Relaxed structures: Fm-3m TaN(100) on P63mc CdS(11-20)

5 cells of TaN(100) on 1 of CdS(11-20), with [031] along [0001]; the film is strained by +3.6% and −2.6% in the plane and +0.1% along its normal. The learned potential PET-MAD placed the film on the substrate, for up to three pairs of terminations. DFT then relaxed up to 6 Å on each side of the interface, with the rest of the substrate held and the rest of the film rigid, and the same atoms of each slab alone.

The strained slab of Fm-3m TaN(100) alone (30 N and 30 Ta atoms), relaxed in r2SCAN+rVV10:
60
Lattice="6.7608 0 0 0 7.1867 0 0 0 25.6" pbc="T T F"
N 0.426 0.981 7.085
N 3.131 2.42 7.079
N 5.836 3.854 7.09
N 1.778 5.295 7.08
N 4.483 6.728 7.085
Ta 2.475 0.304 7.462
Ta 5.175 1.74 7.463
Ta 1.125 3.177 7.462
Ta 3.823 4.613 7.463
Ta 6.532 6.054 7.462
Ta 0.397 0.718 9.386
Ta 3.101 2.16 9.384
Ta 5.804 3.589 9.388
Ta 1.75 5.037 9.384
Ta 4.453 6.466 9.386
N 5.129 1.421 9.608
N 1.074 2.864 9.605
N 3.778 4.299 9.609
N 6.481 5.733 9.606
N 2.428 7.178 9.607
N 0.42 0.861 11.599
N 3.124 2.299 11.597
N 5.827 3.732 11.599
N 1.771 5.176 11.597
N 4.476 6.608 11.597
Ta 2.468 0.167 11.845
Ta 5.166 1.6 11.845
Ta 1.114 3.044 11.845
Ta 3.814 4.479 11.844
Ta 6.52 5.916 11.846
Ta 0.382 0.484 13.828
Ta 3.087 1.921 13.828
Ta 5.791 3.358 13.828
Ta 1.735 4.796 13.828
Ta 4.439 6.233 13.828
N 5.107 1.181 14.001
N 1.051 2.618 14.001
N 3.755 4.056 14.001
N 6.46 5.493 14.001
N 2.403 6.931 14.001
N 0.393 0.615 16.023
N 3.097 2.053 16.023
N 5.802 3.49 16.023
N 1.745 4.927 16.023
N 4.449 6.365 16.023
Ta 5.131 1.327 16.258
Ta 1.074 2.764 16.258
Ta 3.778 4.202 16.258
Ta 6.483 5.639 16.258
Ta 2.426 7.076 16.258
Ta 0.402 0.431 18.178
Ta 3.106 1.868 18.178
Ta 5.81 3.305 18.178
Ta 1.754 4.743 18.178
Ta 4.458 6.18 18.178
N 5.135 1.151 18.529
N 1.078 2.588 18.529
N 3.782 4.026 18.529
N 6.487 5.463 18.529
N 2.43 6.901 18.529
